Relaxed structures from a DFT study of these cases:
- the reaction N-H* + Ru(EtCp)2 → N-Ru(EtCp)* + EtCpH (Ru(EtCp)2 = bis(ethylcyclopentadienyl)ruthenium) at a full inhibitor layer of hexafluoroacetylacetone (enol) (bound by Hhfac + NH2* → C5HO2F6* + NH3; 1.7 per nm²), less one molecule per cell, on amorphous Si3N4 with 4.3 NH2 and 4.3 NH per nm²
- bis(ethylcyclopentadienyl)ruthenium adsorbed on a full inhibitor layer of hexafluoroacetylacetone (enol) (bound by Hhfac + NH2* → C5HO2F6* + NH3; 1.7 per nm²), less one molecule per cell, on amorphous Si3N4 with 4.3 NH2 and 4.3 NH per nm²
- the reaction [C5HF6O2]* + Ru(EtCp)2 → EtCp* + [C5HF6O2]Ru(EtCp) (Ru(EtCp)2 = bis(ethylcyclopentadienyl)ruthenium) at a full inhibitor layer of hexafluoroacetylacetone (enol) (bound by Hhfac + NH2* → C5HO2F6* + NH3; 1.7 per nm²), less one molecule per cell, on amorphous Si3N4 with 4.3 NH2 and 4.3 NH per nm²
- bis(ethylcyclopentadienyl)ruthenium adsorbed on a full inhibitor layer of hexafluoroacetylacetone (enol) (bound by Hhfac + NH2* → C5HO2F6* + NH3; 1.7 per nm²) on amorphous Si3N4 with 4.3 NH2 and 4.3 NH per nm²
- the reaction [C5HF6O2]* + Ru(EtCp)2 → EtCp* + [C5HF6O2]Ru(EtCp) (Ru(EtCp)2 = bis(ethylcyclopentadienyl)ruthenium) at a full inhibitor layer of hexafluoroacetylacetone (enol) (bound by Hhfac + NH2* → C5HO2F6* + NH3; 1.7 per nm²) on amorphous Si3N4 with 4.3 NH2 and 4.3 NH per nm²
- the reaction N-H* + Ru(EtCp)2 → N-Ru(EtCp)* + EtCpH (Ru(EtCp)2 = bis(ethylcyclopentadienyl)ruthenium) at a full inhibitor layer of hexafluoroacetylacetone (enol) (bound by Hhfac + NH2* → C5HO2F6* + NH3; 1.7 per nm²) on amorphous Si3N4 with 4.3 NH2 and 4.3 NH per nm²

They can include metastable forms and reference structures, such as a clean host or a free molecule. Learned potentials proposed many of the starting structures, and made any amorphous part.

A slab (C19F6H45N45O2RuSi31), relaxed in r2SCAN+rVV10 with the first 39 atoms held:
149
Lattice="10.7284 0 0 0.5929 10.8538 0 0 0 27.5" pbc="T T F"
H 2.188 4.547 6
H 5.754 2.33 6.18
H 10.494 4.261 6.169
H 3.997 7.335 6.398
H 6.981 8.052 6.417
H 3.483 2.948 6.589
H 6.258 10.457 6.727
H 5.228 4.859 6.786
Si 1.007 4.577 6.898
H 1.956 8.568 7.009
H 10.335 1.802 7.178
N 3.734 6.919 7.282
Si 5.192 1.868 7.478
N 3.711 2.662 7.536
N 8.811 6.255 7.483
H 2.967 10.382 7.474
N 5.474 0.144 7.553
H 8.732 0.884 7.605
H 11.187 8.916 7.608
N 0.959 6.191 7.706
Si 7.428 7.49 7.714
N 8.138 0.096 7.828
Si 4.791 5.75 7.882
Si 2.231 7.385 7.867
N 10.335 8.554 8.019
N 1.193 3.546 8.275
Si 10.277 6.88 8.401
N 3.258 10.443 8.433
Si 10.619 2.415 8.501
N 6.178 6.616 8.522
Si 6.697 0.455 8.707
N 6.376 2.136 8.839
Si 2.889 3.427 8.774
Si 9.291 9.658 8.783
Si 8.696 4.95 8.914
N 7.897 8.588 8.904
N 9.094 3.269 8.985
N 3.942 4.813 9.137
N 2.371 7.853 9.543
Si 2.266 0.796 9.615
N 0.543 1.135 9.557
Si 3.485 9.26 9.632
Si 7.499 3.029 9.841
N 9.792 5.975 9.785
N 7.276 4.741 9.895
N 3.082 2.262 9.998
N 4.983 8.632 9.993
Si 6.641 8.922 10.039
Si 6.425 6.201 10.219
N 7.107 10.532 10.347
N 9.646 10.517 10.313
Si 3.921 5.092 10.827
N 3.426 10.561 10.813
Si 10.527 0.26 10.887
Si 1.965 7.062 11.098
N 7.02 7.6 11.116
N 5.01 6.283 11.242
N 2.298 5.339 11.29
Si 10.025 5.748 11.441
N 7.798 2.457 11.459
Si 8.431 10.33 11.514
Si 3.667 2.449 11.622
N 4.637 3.795 11.609
Si 4.721 7.945 11.609
N 0.961 9.68 11.616
N 10.509 4.11 11.77
N 0.385 7.043 11.766
N 3.042 8.002 12.113
N 4.751 1.269 12.239
N 10.496 1.357 12.258
Si 9.436 2.776 12.272
Si 4.393 10.708 12.262
Si 1.419 4.241 12.374
Si 10.646 8.565 12.436
N 8.973 8.855 12.371
H 5.111 4.007 12.483
N 8.723 6.026 12.515
Si 6.467 1.772 12.555
N 2.212 2.696 12.562
Si 7.918 7.514 12.561
N 5.25 9.276 12.6
Si 2.153 9.358 12.823
N 7.393 0.379 12.897
Si 1.293 1.379 13.162
H 8.558 5.319 13.223
N 2.938 10.834 13.314
H 5.804 9.127 13.438
H 7.914 10.696 13.749
N 6.219 2.876 13.827
N 9.083 3.218 13.912
N 0.894 8.789 13.88
N 1.284 4.788 14.002
N 7.058 7.68 14.046
H 1.008 5.75 14.148
H 3.263 6.702 14.054
H 6.996 3.398 14.206
H 9.904 3.648 14.336
H 6.372 6.99 14.327
H 8.781 2.458 14.511
H 5.461 2.702 14.474
H 2.041 4.567 14.637
H 1.035 8.11 14.618
O 0.77 1.684 14.75
H 7.614 7.936 14.851
C 3.846 6.703 14.96
H 4.465 4.559 15.171
O 3.57 2.222 15.284
C 4.496 5.572 15.544
H 3.8 8.854 15.579
F 5.828 10.705 15.581
F 9.487 0.172 15.683
C 4.138 7.845 15.769
C 0.953 1.049 15.873
C 3.395 1.273 16.027
H 7.576 4.797 16.017
H 10.916 6.276 16.242
C 10.353 0.715 16.541
C 2.128 0.752 16.48
C 4.676 0.585 16.564
C 5.191 6.004 16.72
C 4.97 7.415 16.849
F 5.578 1.495 16.951
F 9.796 1.856 17.003
H 1.359 3.996 17.049
C 7.529 5.167 17.045
Ru 3.056 6.384 16.968
C 0.876 6.181 17.068
H 7.94 6.18 17.051
H 2.107 0.126 17.36
C 1.486 4.966 17.506
H 5.708 4.136 17.585
C 6.09 5.161 17.566
H 5.366 8.04 17.636
F 5.041 10.619 17.604
F 11.085 10.737 17.582
H 8.177 4.538 17.658
C 1.296 7.227 17.945
H 1.001 8.264 17.883
H 6.068 5.526 18.597
C 2.276 5.266 18.659
C 2.17 6.669 18.933
H 2.861 4.56 19.23
H 3.005 8.422 19.788
C 2.777 7.395 20.089
H 3.731 6.927 20.347
H 0.908 7.896 21.076
C 1.855 7.405 21.31
H 1.631 6.388 21.634
H 2.316 7.935 22.145

A slab (C19F6H45N45O2RuSi31), relaxed in r2SCAN+rVV10 with the first 39 atoms held:
149
Lattice="10.7284 0 0 0.5929 10.8538 0 0 0 27.5" pbc="T T F"
H 2.188 4.547 6
H 5.754 2.33 6.18
H 10.494 4.261 6.169
H 3.997 7.335 6.398
H 6.981 8.052 6.417
H 3.483 2.948 6.589
H 6.258 10.457 6.727
H 5.228 4.859 6.786
Si 1.007 4.577 6.898
H 1.956 8.568 7.009
H 10.335 1.802 7.178
N 3.734 6.919 7.282
Si 5.192 1.868 7.478
N 3.711 2.662 7.536
N 8.811 6.255 7.483
H 2.967 10.382 7.474
N 5.474 0.144 7.553
H 8.732 0.884 7.605
H 11.187 8.916 7.608
N 0.959 6.191 7.706
Si 7.428 7.49 7.714
N 8.138 0.096 7.828
Si 4.791 5.75 7.882
Si 2.231 7.385 7.867
N 10.335 8.554 8.019
N 1.193 3.546 8.275
Si 10.277 6.88 8.401
N 3.258 10.443 8.433
Si 10.619 2.415 8.501
N 6.178 6.616 8.522
Si 6.697 0.455 8.707
N 6.376 2.136 8.839
Si 2.889 3.427 8.774
Si 9.291 9.658 8.783
Si 8.696 4.95 8.914
N 7.897 8.588 8.904
N 9.094 3.269 8.985
N 3.942 4.813 9.137
N 2.371 7.853 9.543
Si 2.266 0.796 9.615
N 0.543 1.135 9.557
Si 3.486 9.259 9.631
Si 7.498 3.029 9.84
N 9.792 5.975 9.784
N 7.276 4.741 9.894
N 3.081 2.262 9.998
N 4.983 8.63 9.993
Si 6.641 8.921 10.04
Si 6.425 6.201 10.219
N 7.106 10.533 10.346
N 9.645 10.519 10.312
Si 3.92 5.092 10.827
N 3.427 10.561 10.812
Si 10.526 0.26 10.886
Si 1.966 7.062 11.099
N 7.021 7.6 11.115
N 5.01 6.282 11.242
N 2.297 5.339 11.288
Si 10.025 5.748 11.44
N 7.797 2.457 11.458
Si 8.43 10.334 11.514
Si 3.663 2.448 11.623
N 4.632 3.795 11.61
Si 4.722 7.944 11.61
N 0.962 9.679 11.612
N 10.508 4.11 11.772
N 0.385 7.043 11.765
N 3.043 7.998 12.118
N 4.749 1.271 12.242
N 10.492 1.356 12.257
Si 9.434 2.775 12.272
Si 4.393 10.708 12.26
Si 1.42 4.24 12.371
Si 10.646 8.566 12.433
N 8.973 8.858 12.368
H 5.109 4.009 12.483
N 8.721 6.024 12.511
Si 6.464 1.777 12.558
N 2.206 2.692 12.56
Si 7.921 7.516 12.559
N 5.252 9.278 12.597
Si 2.152 9.355 12.821
N 7.391 0.383 12.899
Si 1.288 1.375 13.161
H 8.567 5.326 13.229
N 2.937 10.832 13.312
H 5.816 9.131 13.43
N 6.216 2.886 13.825
H 7.914 10.7 13.751
N 9.079 3.219 13.911
N 0.893 8.786 13.876
N 1.299 4.792 14.001
N 7.069 7.686 14.046
H 1.069 5.765 14.147
H 3.304 6.558 14.094
H 6.986 3.419 14.202
H 9.901 3.643 14.338
H 6.386 6.998 14.341
H 8.771 2.462 14.51
H 5.436 2.75 14.453
H 2.048 4.531 14.631
H 1.042 8.102 14.607
O 0.75 1.667 14.747
H 7.624 7.963 14.845
C 3.874 6.678 15.002
O 3.521 2.268 15.273
H 3.898 8.905 15.276
H 4.41 4.572 15.57
C 4.193 7.925 15.626
F 5.852 10.766 15.693
F 9.53 0.032 15.763
C 4.469 5.632 15.778
C 0.952 1.031 15.869
C 3.382 1.317 16.023
H 7.463 4.81 16.344
H 11.047 5.861 16.259
C 2.138 0.732 16.453
C 4.685 0.719 16.611
C 10.363 0.707 16.561
C 4.99 7.645 16.78
F 5.562 1.682 16.907
F 9.746 1.861 16.894
C 5.165 6.226 16.882
H 0.678 8.465 16.923
H 1.463 3.561 17.033
Ru 3.033 6.724 17.008
C 0.903 6.24 17.085
H 7.924 6.339 17.096
H 2.134 0.103 17.33
C 7.474 5.362 17.288
C 1.086 7.611 17.442
H 5.395 8.373 17.467
F 10.532 0 17.685
F 5.076 10.844 17.721
C 6.056 5.511 17.847
H 8.121 4.825 17.984
C 1.6 5.421 18.03
H 3.708 3.559 18.127
C 1.58 3.924 18.059
H 5.647 4.521 18.063
H 0.684 3.598 18.601
C 1.904 7.65 18.613
H 2.727 2.215 18.74
C 2.814 3.302 18.697
H 6.084 6.056 18.794
C 2.219 6.303 18.976
H 2.226 8.539 19.135
H 2.955 3.653 19.72
H 2.825 6.006 19.818

A slab (C5F6H27N45O2Si31), relaxed in r2SCAN+rVV10 with the first 39 atoms held:
116
Lattice="10.7284 0 0 0.5929 10.8538 0 0 0 25" pbc="T T F"
H 2.188 4.547 6
H 5.754 2.33 6.18
H 10.494 4.261 6.169
H 3.997 7.335 6.398
H 6.981 8.052 6.418
H 3.483 2.948 6.589
H 6.258 10.457 6.727
H 5.228 4.859 6.786
Si 1.007 4.577 6.898
H 1.956 8.568 7.009
H 10.335 1.802 7.179
N 3.734 6.919 7.282
Si 5.192 1.868 7.478
N 3.711 2.662 7.536
N 8.811 6.255 7.483
H 2.967 10.382 7.474
N 5.474 0.144 7.553
H 8.732 0.884 7.606
H 11.187 8.916 7.608
N 0.959 6.191 7.706
Si 7.428 7.49 7.714
N 8.138 0.096 7.828
Si 4.791 5.75 7.882
Si 2.231 7.385 7.867
N 10.335 8.554 8.019
N 1.193 3.546 8.275
Si 10.277 6.88 8.401
N 3.258 10.443 8.433
Si 10.619 2.415 8.501
N 6.178 6.616 8.522
Si 6.697 0.455 8.707
N 6.376 2.136 8.839
Si 2.889 3.427 8.774
Si 9.291 9.658 8.783
Si 8.696 4.95 8.914
N 7.897 8.588 8.904
N 9.094 3.269 8.985
N 3.942 4.813 9.137
N 2.371 7.853 9.543
Si 2.258 0.797 9.609
N 0.536 1.137 9.558
Si 3.474 9.26 9.638
Si 7.495 3.031 9.848
N 9.789 5.981 9.788
N 7.278 4.749 9.902
N 3.073 2.263 9.998
N 4.976 8.644 9.988
Si 6.624 8.934 10.008
Si 6.406 6.203 10.219
N 7.104 10.534 10.34
N 9.649 10.517 10.303
Si 3.919 5.079 10.826
N 3.396 10.565 10.811
Si 10.526 0.255 10.888
Si 2.002 7.068 11.114
N 4.994 6.275 11.222
N 6.93 7.645 11.152
N 2.302 5.336 11.285
Si 10.042 5.757 11.445
N 7.786 2.459 11.468
Si 8.433 10.297 11.491
Si 3.653 2.441 11.623
N 4.635 3.781 11.613
Si 4.794 7.946 11.629
N 0.96 9.671 11.612
N 10.515 4.115 11.778
N 0.414 7.038 11.768
N 3.084 8.016 12.136
N 4.729 1.248 12.223
N 10.473 1.353 12.26
Si 9.431 2.785 12.27
N 8.967 8.817 12.311
Si 4.343 10.704 12.266
Si 1.429 4.251 12.381
Si 10.64 8.553 12.418
Si 6.44 1.746 12.549
H 5.083 4.005 12.498
N 8.749 6.044 12.527
N 2.202 2.692 12.571
Si 7.889 7.496 12.572
N 5.223 9.289 12.69
Si 2.14 9.342 12.837
N 7.281 0.281 12.863
H 6.182 9.574 12.867
H 8.469 5.267 13.117
Si 1.268 1.382 13.173
N 2.906 10.83 13.316
H 8.172 10.839 13.78
N 6.214 2.808 13.851
N 9.067 3.25 13.898
N 0.859 8.795 13.873
N 1.343 4.829 14.004
N 6.973 7.427 14.008
H 1.142 5.81 14.138
H 6.953 3.402 14.191
H 9.881 3.682 14.331
H 6.233 8.06 14.262
H 8.732 2.522 14.518
H 5.474 2.615 14.513
H 2.092 4.535 14.616
H 0.952 8.14 14.636
O 0.771 1.715 14.749
H 7.392 6.993 14.816
O 3.649 1.858 15.404
F 9.347 0.253 15.528
F 6.065 10.783 15.495
C 0.848 0.981 15.838
C 3.298 0.82 15.923
F 4.507 9.351 15.965
C 4.961 10.589 16.217
C 1.967 0.497 16.409
C 10.207 0.73 16.442
F 9.69 1.893 16.893
H 2.465 10.66 17.236
F 5.3 10.636 17.521
F 10.834 10.728 17.467

A slab (C19F6H45N45O2RuSi31), relaxed in r2SCAN+rVV10 with the first 39 atoms held:
149
Lattice="10.7284 0 0 0.5929 10.8538 0 0 0 27.5" pbc="T T F"
H 2.188 4.547 6
H 5.754 2.33 6.18
H 10.494 4.261 6.169
H 3.997 7.335 6.398
H 6.981 8.052 6.417
H 3.483 2.948 6.589
H 6.258 10.457 6.727
H 5.228 4.859 6.786
Si 1.007 4.577 6.898
H 1.956 8.568 7.009
H 10.335 1.802 7.178
N 3.734 6.919 7.282
Si 5.192 1.868 7.478
N 3.711 2.662 7.536
N 8.811 6.255 7.483
H 2.967 10.382 7.474
N 5.474 0.144 7.553
H 8.732 0.884 7.605
H 11.187 8.916 7.608
N 0.959 6.191 7.706
Si 7.428 7.49 7.714
N 8.138 0.096 7.828
Si 4.791 5.75 7.882
Si 2.231 7.385 7.867
N 10.335 8.554 8.019
N 1.193 3.546 8.275
Si 10.277 6.88 8.401
N 3.258 10.443 8.433
Si 10.619 2.415 8.501
N 6.178 6.616 8.522
Si 6.697 0.455 8.707
N 6.376 2.136 8.839
Si 2.889 3.427 8.774
Si 9.291 9.658 8.783
Si 8.696 4.95 8.914
N 7.897 8.588 8.904
N 9.094 3.269 8.985
N 3.942 4.813 9.137
N 2.371 7.853 9.543
Si 2.268 0.794 9.611
N 0.549 1.14 9.552
Si 3.486 9.257 9.631
Si 7.497 3.032 9.836
N 9.783 5.981 9.794
N 7.276 4.745 9.895
N 3.08 2.259 9.995
N 4.985 8.633 9.986
Si 6.642 8.923 10.043
Si 6.43 6.208 10.227
N 7.108 10.537 10.344
N 9.649 10.539 10.295
Si 3.919 5.086 10.821
N 3.428 10.56 10.811
Si 10.529 0.265 10.873
Si 1.971 7.056 11.103
N 5.008 6.27 11.237
N 6.981 7.621 11.156
N 2.295 5.332 11.277
N 7.796 2.46 11.453
Si 9.994 5.768 11.461
Si 8.44 10.329 11.495
Si 3.658 2.444 11.617
N 4.635 3.782 11.59
Si 4.754 7.938 11.605
N 0.973 9.68 11.584
N 10.494 4.132 11.811
N 0.389 7.038 11.776
N 3.056 7.988 12.122
N 4.746 1.269 12.239
N 10.491 1.359 12.248
Si 9.428 2.777 12.27
N 8.983 8.858 12.305
Si 4.39 10.708 12.262
H 5.155 3.965 12.441
Si 1.421 4.257 12.378
Si 10.646 8.574 12.402
Si 6.467 1.761 12.536
N 8.679 6.044 12.531
N 2.201 2.701 12.556
Si 7.893 7.551 12.638
N 5.231 9.278 12.613
Si 2.158 9.356 12.8
N 7.392 0.37 12.879
Si 1.286 1.379 13.148
H 8.545 5.35 13.258
N 2.931 10.838 13.307
H 5.835 9.107 13.414
N 6.226 2.853 13.811
H 5.214 5.401 13.751
H 8.011 10.746 13.765
N 9.07 3.185 13.922
N 0.883 8.815 13.854
N 1.362 4.829 14.013
H 1.17 5.815 14.135
N 7.139 7.834 14.135
H 6.971 3.43 14.173
H 5.403 2.763 14.391
H 9.903 3.576 14.358
H 8.752 2.411 14.495
H 4.261 7.81 14.472
H 7.427 8.75 14.458
H 2.157 4.561 14.581
H 0.988 8.126 14.584
O 0.76 1.678 14.739
C 5.054 5.729 14.764
C 4.527 7.013 15.149
H 9.326 8.227 15.14
O 3.546 2.315 15.28
H 9.293 5.548 15.36
F 9.521 0.108 15.627
C 0.956 1.061 15.867
Ru 6.632 6.775 15.909
F 5.727 10.671 15.869
H 5.695 4.001 16.032
C 5.308 5.002 15.952
C 8.807 6.277 15.996
C 3.385 1.405 16.071
C 9.226 7.727 16.1
C 10.364 0.645 16.51
C 2.13 0.844 16.509
C 4.464 7.089 16.552
H 10.176 7.862 16.645
C 4.671 0.785 16.683
H 3.86 9.097 16.749
F 5.638 1.701 16.814
H 1.8 7.697 16.897
C 8.028 8.191 16.906
F 9.757 1.744 17.017
H 8.061 3.795 16.979
C 4.975 5.847 17.052
H 7.793 9.229 17.107
C 8.127 5.904 17.187
H 2.115 0.248 17.41
C 3.863 8.19 17.355
F 11.12 10.631 17.518
C 8.061 4.537 17.782
C 7.637 7.129 17.76
C 2.432 7.846 17.775
F 4.472 0.238 17.897
H 10.195 4.381 18.143
H 5.062 5.586 18.098
H 4.473 8.395 18.239
H 7.133 4.404 18.346
H 2.403 6.926 18.363
H 1.991 8.646 18.373
C 9.261 4.3 18.703
H 7.045 7.205 18.663
H 9.218 3.307 19.15
H 9.285 5.039 19.507

A slab (C12F6H35N45O2RuSi31), relaxed in r2SCAN+rVV10 with the first 39 atoms held:
132
Lattice="10.7284 0 0 0.5929 10.8538 0 0 0 27.5" pbc="T T F"
H 2.188 4.547 6
H 5.754 2.33 6.18
H 10.494 4.261 6.169
H 3.997 7.335 6.398
H 6.981 8.052 6.417
H 3.483 2.948 6.589
H 6.258 10.457 6.727
H 5.228 4.859 6.786
Si 1.007 4.577 6.898
H 1.956 8.568 7.009
H 10.335 1.802 7.178
N 3.734 6.919 7.282
Si 5.192 1.868 7.478
N 3.711 2.662 7.536
N 8.811 6.255 7.483
H 2.967 10.382 7.474
N 5.474 0.144 7.553
H 8.732 0.884 7.605
H 11.187 8.916 7.608
N 0.959 6.191 7.706
Si 7.428 7.49 7.714
N 8.138 0.096 7.828
Si 4.791 5.75 7.882
Si 2.231 7.385 7.867
N 10.335 8.554 8.019
N 1.193 3.546 8.275
Si 10.277 6.88 8.401
N 3.258 10.443 8.433
Si 10.619 2.415 8.501
N 6.178 6.616 8.522
Si 6.697 0.455 8.707
N 6.376 2.136 8.839
Si 2.889 3.427 8.774
Si 9.291 9.658 8.783
Si 8.696 4.95 8.914
N 7.897 8.588 8.904
N 9.094 3.269 8.985
N 3.942 4.813 9.137
N 2.371 7.853 9.543
Si 2.276 0.8 9.611
N 0.56 1.155 9.557
Si 3.47 9.262 9.658
Si 7.493 3.028 9.845
N 9.779 5.988 9.786
N 7.281 4.749 9.908
N 3.098 2.259 9.99
N 4.976 8.658 10.033
Si 6.626 8.935 10.016
Si 6.405 6.201 10.223
N 7.105 10.54 10.334
N 9.657 10.583 10.271
Si 3.917 5.055 10.825
N 3.418 10.577 10.829
Si 10.54 0.277 10.871
Si 2.009 7.06 11.108
N 4.989 6.251 11.209
N 6.89 7.656 11.186
N 2.309 5.325 11.308
Si 10.028 5.77 11.443
N 7.782 2.435 11.458
Si 8.452 10.35 11.461
Si 3.66 2.422 11.621
N 4.645 3.757 11.6
N 0.985 9.682 11.555
Si 4.808 7.91 11.658
N 10.488 4.119 11.761
N 0.421 7.038 11.751
N 3.077 8.033 12.109
N 9.001 8.844 12.167
N 4.73 1.229 12.259
N 10.474 1.356 12.259
Si 9.418 2.78 12.263
Si 10.647 8.575 12.34
Si 4.325 10.7 12.317
Si 1.402 4.229 12.368
N 2.193 2.679 12.537
H 5.15 3.974 12.455
N 8.741 6.093 12.528
Si 6.45 1.74 12.564
Si 7.918 7.58 12.574
N 5.208 9.251 12.809
Si 2.126 9.353 12.823
N 7.336 0.307 12.873
H 6.185 9.542 12.87
H 8.469 5.337 13.148
Si 1.261 1.387 13.175
N 2.888 10.832 13.346
N 6.228 2.85 13.824
N 0.802 8.845 13.822
H 8.011 10.679 13.758
N 9.05 3.244 13.888
N 1.229 4.731 14.008
H 4.278 5.213 14.131
N 7.183 7.857 14.074
H 6.982 3.431 14.156
H 0.84 5.648 14.181
H 9.873 3.662 14.317
H 5.416 2.8 14.425
H 8.719 2.508 14.5
H 2.444 7.119 14.471
H 2.011 4.559 14.626
Ru 5.267 7.832 14.599
H 0.816 8.255 14.638
O 0.717 1.736 14.731
H 7.744 7.391 14.786
C 4.309 5.989 14.883
C 3.316 7.001 15.088
O 3.544 2.626 15.182
C 5.327 6.159 15.883
F 9.709 0.133 16.045
C 0.947 1.443 15.978
H 6.21 5.547 16.005
H 2.409 9.51 16.012
F 5.164 0.338 16.117
C 3.375 1.88 16.13
C 3.729 7.849 16.147
C 4.987 7.322 16.631
C 10.375 1.093 16.695
C 2.113 1.442 16.665
F 9.577 2.181 16.738
C 4.652 1.352 16.836
C 2.939 8.942 16.781
F 5.58 2.31 16.92
H 1.215 7.735 17.328
H 3.626 9.638 17.268
H 5.574 7.756 17.43
H 2.091 1.068 17.677
C 1.946 8.39 17.809
F 10.568 0.688 17.956
F 4.419 0.896 18.079
H 1.401 9.193 18.308
H 2.463 7.802 18.569
